Relaxed structures from a DFT study of TaBr5 adsorbed on α-cristobalite SiO2(101) with 4.9 single silanols per nm²

They can include metastable forms and reference structures, such as a clean host or a free molecule. Learned potentials proposed many of the starting structures, and made any amorphous part.

A slab (Br5H16O64Si32Ta), relaxed in r2SCAN+rVV10 with the first 40 atoms held:
118
Lattice="12.8567 0 0 -2.0524 12.6918 0 0 0 29" pbc="T T F"
H 7.08 2.814 5
H 3.353 5.987 5
H -0.375 9.16 5
H 8.755 12.333 5
H 1.73 0.184 5.474
H 10.859 3.357 5.474
H 7.132 6.53 5.474
H 3.405 9.703 5.474
O 5.86 1.102 6.332
O 2.133 4.275 6.332
O 11.262 7.448 6.332
O 7.535 10.621 6.332
Si 6.589 2.542 6.355
Si 2.862 5.715 6.355
Si -0.866 8.888 6.355
Si 8.264 12.061 6.355
Si 2.254 0.294 6.843
O 9.267 0.518 6.773
Si 11.383 3.467 6.843
O 5.539 3.691 6.773
Si 7.656 6.64 6.843
O 1.812 6.864 6.773
Si 3.929 9.813 6.843
O 10.941 10.037 6.773
O 0 2.816 6.898
O 9.129 5.989 6.898
O 5.402 9.162 6.898
O 1.675 12.335 6.898
Si 5.232 0.017 7.345
O 2.383 1.84 7.29
Si 1.505 3.19 7.345
O 11.512 5.013 7.29
Si 10.634 6.363 7.345
O 7.785 8.186 7.29
Si 6.907 9.536 7.345
O 4.058 11.358 7.29
O 7.806 2.577 7.414
O 4.078 5.75 7.414
O 0.351 8.923 7.414
O 9.48 12.096 7.414
Si 9.105 1.721 7.857
O 10.413 2.67 7.865
Si 5.377 4.892 7.853
O 6.679 5.847 7.863
Si 1.651 8.065 7.853
O 2.951 9.023 7.862
Si 10.781 11.235 7.85
O -0.779 12.2 7.863
O 5.263 0.654 8.825
O 1.483 3.811 8.836
O 10.665 7.012 8.815
O 6.929 10.175 8.825
O 10.621 10.632 9.342
O 8.919 1.189 9.376
O 5.193 4.313 9.352
O 1.484 7.484 9.354
O 9.177 5.357 10.217
Si 9.966 6.775 10.241
O 5.429 8.541 10.241
O 1.672 11.736 10.226
Si 4.554 0.436 10.251
Si 0.844 3.625 10.299
Si 6.238 9.946 10.26
O 0.087 2.186 10.384
O 3.551 1.663 10.557
O -0.2 4.801 10.645
O 8.914 7.958 10.554
O 5.22 11.155 10.585
Si 8.972 1.691 10.92
Si 5.25 4.859 10.881
Si 1.532 8.028 10.883
Si 10.66 11.144 10.879
O 4.402 6.225 10.993
O 0.696 9.403 10.974
O 9.814 12.523 10.954
O 8.193 3.087 11.103
O 6.751 5.222 11.341
O 5.692 0.419 11.4
Si 11.974 1.369 11.38
O 10.492 1.968 11.408
O 2.031 3.666 11.391
Si 8.266 4.673 11.381
O 11.115 6.804 11.373
Si 4.532 7.789 11.374
O 3.027 8.371 11.384
O 7.389 9.944 11.397
Si 0.803 10.962 11.367
O -0.714 11.517 11.393
Si 3.321 2.751 11.736
Si 8.692 9.043 11.739
O 8.284 0.557 11.839
O 4.615 3.717 11.842
Si -0.435 5.942 11.782
O 0.864 6.905 11.835
O 9.991 10.01 11.812
Si 4.964 12.25 11.752
O 8.843 5.146 12.825
O 5.159 8.099 12.838
O 1.441 11.278 12.824
O -0.229 1.547 12.914
H 0.741 1.673 12.946
H 6.106 7.98 12.988
H 2.386 11.142 12.977
O 2.889 1.998 13.108
H 9.747 4.916 13.083
O 8.334 8.286 13.129
O -0.839 5.302 13.207
O 4.602 11.515 13.154
H 8.714 7.413 13.291
H 3.317 1.181 13.388
H 5.117 10.753 13.437
H -0.255 4.759 13.753
Br 8.556 12.02 14.173
Br 10.092 2.711 14.677
Ta 11.98 1.157 15.117
Br -0.918 12.4 15.061
Br 0.607 3.169 15.453
Br 11.485 0.791 17.439

A slab (Br5H16O64Si32Ta), relaxed in r2SCAN+rVV10 with the first 40 atoms held:
118
Lattice="12.8567 0 0 -2.0524 12.6918 0 0 0 29" pbc="T T F"
H 7.08 2.814 5
H 3.353 5.987 5
H -0.375 9.16 5
H 8.755 12.333 5
H 1.73 0.184 5.474
H 10.859 3.357 5.474
H 7.132 6.53 5.474
H 3.405 9.703 5.474
O 5.86 1.102 6.332
O 2.133 4.275 6.332
O 11.262 7.448 6.332
O 7.535 10.621 6.332
Si 6.589 2.542 6.355
Si 2.862 5.715 6.355
Si -0.866 8.888 6.355
Si 8.264 12.061 6.355
Si 2.254 0.294 6.843
O 9.267 0.518 6.773
Si 11.383 3.467 6.843
O 5.539 3.691 6.773
Si 7.656 6.64 6.843
O 1.812 6.864 6.773
Si 3.929 9.813 6.843
O 10.941 10.037 6.773
O 0 2.816 6.898
O 9.129 5.989 6.898
O 5.402 9.162 6.898
O 1.675 12.335 6.898
Si 5.232 0.017 7.345
O 2.383 1.84 7.29
Si 1.505 3.19 7.345
O 11.512 5.013 7.29
Si 10.634 6.363 7.345
O 7.785 8.186 7.29
Si 6.907 9.536 7.345
O 4.058 11.358 7.29
O 7.806 2.577 7.414
O 4.078 5.75 7.414
O 0.351 8.923 7.414
O 9.48 12.096 7.414
Si 5.372 4.889 7.85
Si 1.655 8.068 7.845
Si 9.102 1.72 7.853
O 10.409 2.671 7.865
O 6.679 5.841 7.865
O 2.954 9.024 7.864
Si 10.78 11.24 7.858
O -0.772 12.192 7.863
O 5.267 0.652 8.824
O 1.545 3.827 8.826
O 6.93 10.16 8.832
O 10.65 6.961 8.851
O 5.119 4.303 9.33
O 1.48 7.492 9.342
O 8.885 1.161 9.353
O 10.597 10.7 9.371
O 0.13 2.08 10.177
O 9.17 5.283 10.234
O 1.8 11.631 10.223
Si 4.612 0.37 10.265
Si 0.899 3.503 10.26
Si 9.985 6.678 10.297
O 5.528 8.446 10.251
Si 6.286 9.877 10.281
O 3.571 1.551 10.614
O -0.163 4.668 10.635
O 5.252 11.066 10.637
O 9.017 7.907 10.684
Si 9.381 1.328 10.885
Si 5.647 4.454 10.852
Si 1.977 7.681 10.87
Si 11.084 10.871 10.91
O 10.866 0.721 11.045
O 7.109 3.789 10.971
O 3.44 7.058 11.112
O -0.293 10.269 11.118
Si 12.396 1.112 11.343
O 9.492 2.88 11.334
O 5.804 6.009 11.259
O 2.071 9.232 11.297
O 5.776 0.392 11.388
O 2.036 3.527 11.403
Si 8.613 4.238 11.351
O 11.153 6.61 11.426
Si 4.995 7.4 11.379
O 7.456 9.902 11.395
Si 1.256 10.622 11.377
O -1.68 12.424 11.365
Si -0.323 5.849 11.716
O 8.367 0.501 11.834
Si 3.36 2.667 11.773
O 4.621 3.676 11.829
O 0.904 6.871 11.772
Si 8.778 9.063 11.797
O 10.056 10.052 11.848
Si 5.032 12.211 11.763
O 12.513 1.937 12.751
O 8.683 5.001 12.772
O 5.207 8.063 12.849
O 1.469 11.333 12.828
H -0.431 4.088 13.126
O 3.058 1.944 13.192
O -0.376 5.062 13.201
H 6.091 7.974 13.231
O 8.418 8.436 13.248
H 2.357 11.258 13.205
O 4.669 11.527 13.194
H 3.347 1.031 13.298
H 0.45 1.812 13.287
H 5.102 10.698 13.419
H 9.151 4.645 13.538
H 9.055 7.847 13.667
Br -1.125 7.814 14.506
Br 2.126 6.508 14.763
Ta -0.117 5.695 15.372
Br 0.787 3.393 15.602
Br 10.409 4.719 15.6
Br -0.004 6.326 17.692

A slab (Br5H16O64Si32Ta), relaxed in r2SCAN+rVV10 with the first 40 atoms held:
118
Lattice="12.8567 0 0 -2.0524 12.6918 0 0 0 29" pbc="T T F"
H 7.08 2.814 5
H 3.353 5.987 5
H -0.375 9.16 5
H 8.755 12.333 5
H 1.73 0.184 5.474
H 10.859 3.357 5.474
H 7.132 6.53 5.474
H 3.405 9.703 5.474
O 5.86 1.102 6.332
O 2.133 4.275 6.332
O 11.262 7.448 6.332
O 7.535 10.621 6.332
Si 6.589 2.542 6.355
Si 2.862 5.715 6.355
Si -0.866 8.888 6.355
Si 8.264 12.061 6.355
Si 2.254 0.294 6.843
O 9.267 0.518 6.773
Si 11.383 3.467 6.843
O 5.539 3.691 6.773
Si 7.656 6.64 6.843
O 1.812 6.864 6.773
Si 3.929 9.813 6.843
O 10.941 10.037 6.773
O 0 2.816 6.898
O 9.129 5.989 6.898
O 5.402 9.162 6.898
O 1.675 12.335 6.898
Si 5.232 0.017 7.345
O 2.383 1.84 7.29
Si 1.505 3.19 7.345
O 11.512 5.013 7.29
Si 10.634 6.363 7.345
O 7.785 8.186 7.29
Si 6.907 9.536 7.345
O 4.058 11.358 7.29
O 7.806 2.577 7.414
O 4.078 5.75 7.414
O 0.351 8.923 7.414
O 9.48 12.096 7.414
Si 1.645 8.062 7.85
Si 10.784 11.241 7.846
Si 9.106 1.721 7.858
O 10.41 2.673 7.863
Si 5.374 4.893 7.853
O 6.682 5.843 7.865
O 2.952 9.014 7.865
O -0.773 12.197 7.864
O 5.256 0.642 8.83
O 1.541 3.827 8.823
O 10.676 6.999 8.827
O 6.923 10.134 8.85
O 1.394 7.477 9.331
O 10.61 10.667 9.344
O 8.922 1.184 9.373
O 5.153 4.334 9.352
O 0.121 2.115 10.219
O 9.253 5.256 10.176
O 5.441 8.456 10.232
O 1.797 11.62 10.246
Si 4.609 0.359 10.278
Si 0.883 3.545 10.262
Si 10.027 6.676 10.26
Si 6.257 9.851 10.296
O 3.574 1.547 10.632
O -0.158 4.727 10.607
O 8.968 7.845 10.63
O 5.289 11.08 10.681
Si 9.405 1.355 10.913
Si 5.649 4.5 10.884
Si 1.917 7.63 10.855
Si -1.753 10.859 10.873
O 7.134 3.893 11.041
O 3.38 6.967 10.98
O 10.886 0.756 11.123
O -0.29 10.238 11.119
Si 8.662 4.288 11.342
O 5.761 6.051 11.334
O 2.072 9.185 11.262
O -1.661 12.41 11.297
O 5.778 0.384 11.392
Si 12.435 1.11 11.376
O 9.496 2.908 11.369
O 2.045 3.565 11.385
O 11.161 6.697 11.406
Si 4.885 7.413 11.353
O 7.425 9.782 11.426
Si 1.266 10.578 11.38
Si 8.806 9.022 11.715
O 8.377 0.535 11.848
Si 3.352 2.691 11.76
O 4.636 3.672 11.834
Si -0.369 5.838 11.771
O 0.889 6.852 11.829
O 10.029 10.049 11.774
Si 5.047 12.236 11.794
O 8.775 5.118 12.748
O -0.203 1.826 12.824
O 4.968 8.18 12.771
O 1.484 11.249 12.846
H 8.695 7.254 13.113
H 0.687 1.755 13.196
O 2.986 2.001 13.187
O -0.661 5.107 13.187
O 8.755 8.227 13.196
H 2.37 11.163 13.224
O 4.682 11.605 13.243
H -0.394 4.185 13.277
H 9.556 4.983 13.299
H 3.406 1.162 13.404
H 5.425 7.813 13.539
H 5.311 11.001 13.655
Br 7.954 10.951 14.527
Br 11.229 9.709 14.773
Ta 9.004 8.843 15.372
Br 9.961 6.561 15.583
Br 6.697 7.811 15.586
Br 9.1 9.454 17.698

A slab (Br5H16O64Si32Ta), relaxed in r2SCAN+rVV10 with the first 40 atoms held:
118
Lattice="12.8567 0 0 -2.0524 12.6918 0 0 0 29" pbc="T T F"
H 7.08 2.814 5
H 3.353 5.987 5
H -0.375 9.16 5
H 8.755 12.333 5
H 1.73 0.184 5.474
H 10.859 3.357 5.474
H 7.132 6.53 5.474
H 3.405 9.703 5.474
O 5.86 1.102 6.332
O 2.133 4.275 6.332
O 11.262 7.448 6.332
O 7.535 10.621 6.332
Si 6.589 2.542 6.355
Si 2.862 5.715 6.355
Si -0.866 8.888 6.355
Si 8.264 12.061 6.355
Si 2.254 0.294 6.843
O 9.267 0.518 6.773
Si 11.383 3.467 6.843
O 5.539 3.691 6.773
Si 7.656 6.64 6.843
O 1.812 6.864 6.773
Si 3.929 9.813 6.843
O 10.941 10.037 6.773
O 0 2.816 6.898
O 9.129 5.989 6.898
O 5.402 9.162 6.898
O 1.675 12.335 6.898
Si 5.232 0.017 7.345
O 2.383 1.84 7.29
Si 1.505 3.19 7.345
O 11.512 5.013 7.29
Si 10.634 6.363 7.345
O 7.785 8.186 7.29
Si 6.907 9.536 7.345
O 4.058 11.358 7.29
O 7.806 2.577 7.414
O 4.078 5.75 7.414
O 0.351 8.923 7.414
O 9.48 12.096 7.414
Si 5.378 4.889 7.849
Si 9.106 1.718 7.852
O 10.406 2.677 7.862
O 6.675 5.853 7.865
Si 1.654 8.066 7.854
O 2.956 9.021 7.864
Si 10.778 11.237 7.853
O -0.775 12.191 7.864
O 5.266 0.688 8.807
O 1.51 3.835 8.825
O 10.659 7.017 8.818
O 6.873 10.166 8.831
O 8.931 1.133 9.347
O 5.197 4.287 9.337
O 10.568 10.659 9.347
O 1.502 7.498 9.362
Si 4.573 0.448 10.237
O 9.164 5.396 10.231
O 1.743 11.721 10.183
O 0.057 2.215 10.288
Si 0.855 3.624 10.282
Si 9.971 6.799 10.255
Si 6.259 10.009 10.309
O 5.499 8.577 10.428
O 3.53 1.64 10.551
O -0.135 4.855 10.621
O 8.97 8.028 10.567
O 5.246 11.212 10.651
Si 9.408 1.384 10.876
Si 5.675 4.485 10.872
Si 1.937 7.757 10.903
Si 11.073 10.883 10.872
O 7.156 3.915 11.13
O -0.307 10.275 11.075
O 10.866 0.756 11.152
O 9.554 2.961 11.188
O 5.76 6.064 11.214
O 3.402 7.144 11.223
O 2.075 9.329 11.229
O -1.665 12.451 11.223
Si 1.226 10.696 11.332
O 5.722 0.492 11.37
Si 12.413 1.135 11.398
O 2.033 3.646 11.393
Si 8.7 4.318 11.358
O 11.123 6.81 11.39
Si 4.96 7.433 11.425
O 7.474 10.072 11.37
Si 3.331 2.737 11.729
Si 8.75 9.145 11.722
O 8.331 0.658 11.839
O 4.635 3.69 11.815
Si -0.393 5.984 11.757
O 0.862 7.001 11.839
Si 5 12.361 11.78
O 10.053 10.089 11.852
O 8.94 4.971 12.827
O 1.414 11.433 12.771
O -0.213 1.752 12.882
O 5.316 7.95 12.983
O 2.972 1.993 13.13
H 6.27 8.179 13.079
O 8.278 8.414 13.101
H 0.698 1.74 13.206
H 9.839 4.92 13.177
O -0.748 5.305 13.19
H 2.244 11.258 13.237
O 4.617 11.731 13.217
H 3.345 1.115 13.277
H 8.684 7.587 13.384
H -0.164 4.628 13.543
H 5.219 11.199 13.753
Br 3.388 5.605 14.249
Br 2.693 8.975 14.6
Br 6.714 6.168 15.19
Ta 4.641 7.532 15.153
Br 6.023 9.613 15.509
Br 4.089 7.217 17.473

A slab (Br5H16O64Si32Ta), relaxed in r2SCAN+rVV10 with the first 40 atoms held:
118
Lattice="12.8567 0 0 -2.0524 12.6918 0 0 0 29" pbc="T T F"
H 7.08 2.814 5
H 3.353 5.987 5
H -0.375 9.16 5
H 8.755 12.333 5
H 1.73 0.184 5.474
H 10.859 3.357 5.474
H 7.132 6.53 5.474
H 3.405 9.703 5.474
O 5.86 1.102 6.332
O 2.133 4.275 6.332
O 11.262 7.448 6.332
O 7.535 10.621 6.332
Si 6.589 2.542 6.355
Si 2.862 5.715 6.355
Si -0.866 8.888 6.355
Si 8.264 12.061 6.355
Si 2.254 0.294 6.843
O 9.267 0.518 6.773
Si 11.383 3.467 6.843
O 5.539 3.691 6.773
Si 7.656 6.64 6.843
O 1.812 6.864 6.773
Si 3.929 9.813 6.843
O 10.941 10.037 6.773
O 0 2.816 6.898
O 9.129 5.989 6.898
O 5.402 9.162 6.898
O 1.675 12.335 6.898
Si 5.232 0.017 7.345
O 2.383 1.84 7.29
Si 1.505 3.19 7.345
O 11.512 5.013 7.29
Si 10.634 6.363 7.345
O 7.785 8.186 7.29
Si 6.907 9.536 7.345
O 4.058 11.358 7.29
O 7.806 2.577 7.414
O 4.078 5.75 7.414
O 0.351 8.923 7.414
O 9.48 12.096 7.414
Si 9.1 1.718 7.85
O 10.408 2.668 7.866
Si 5.38 4.893 7.852
O 6.681 5.85 7.862
Si 1.651 8.065 7.854
O 2.953 9.02 7.863
Si 10.78 11.24 7.854
O -0.774 12.194 7.864
O 5.252 0.658 8.824
O 1.527 3.801 8.839
O 10.668 6.998 8.825
O 6.935 10.182 8.82
O 8.852 1.147 9.339
O 5.202 4.327 9.353
O 1.459 7.499 9.357
O 10.592 10.684 9.362
O 9.239 5.304 10.236
O 5.467 8.508 10.213
O 1.735 11.692 10.235
Si 4.582 0.414 10.266
O 0.044 2.177 10.285
Si 0.877 3.568 10.296
Si 9.999 6.734 10.263
Si 6.254 9.923 10.253
O 3.572 1.623 10.609
O -0.121 4.8 10.618
O 8.962 7.932 10.583
O 5.234 11.123 10.592
Si 9.36 1.321 10.865
Si 5.673 4.543 10.889
Si 1.933 7.714 10.893
Si 11.051 10.877 10.904
O 10.827 0.674 11.011
O 7.146 3.933 11.139
O 3.405 7.104 11.137
O -0.33 10.282 11.156
O 9.502 2.878 11.273
O 5.792 6.11 11.267
O 2.047 9.28 11.27
O -1.72 12.434 11.333
O 5.746 0.415 11.389
Si 12.338 1.116 11.372
O 2.03 3.566 11.426
Si 8.7 4.276 11.378
O 11.153 6.772 11.396
Si 4.952 7.483 11.367
O 7.415 9.928 11.381
Si 1.219 10.66 11.381
Si 8.731 9.056 11.725
Si 5.005 12.236 11.749
O 8.335 0.534 11.841
Si 3.378 2.732 11.783
O 4.614 3.775 11.829
Si -0.373 5.92 11.758
O 0.882 6.937 11.848
O 10.004 10.051 11.826
O 12.457 1.858 12.814
O 8.939 4.97 12.835
O 5.177 8.197 12.818
O 1.44 11.355 12.839
O 8.389 8.33 13.144
H 3.165 1.061 13.25
O 3.237 2.021 13.227
H 9.844 4.924 13.174
O -0.719 5.206 13.18
H 6.072 8.132 13.177
H 2.346 11.357 13.177
O 4.669 11.498 13.161
H 8.744 7.447 13.295
H 4.978 10.591 13.27
H -0.306 4.353 13.356
H -0.191 1.306 13.579
Br 8.412 11.687 14.516
Br -1.263 8.863 14.745
Br -1.08 12.321 14.971
Ta 10.179 10.548 15.738
Br 8.571 8.856 16.521
Br 10.652 11.176 18.022
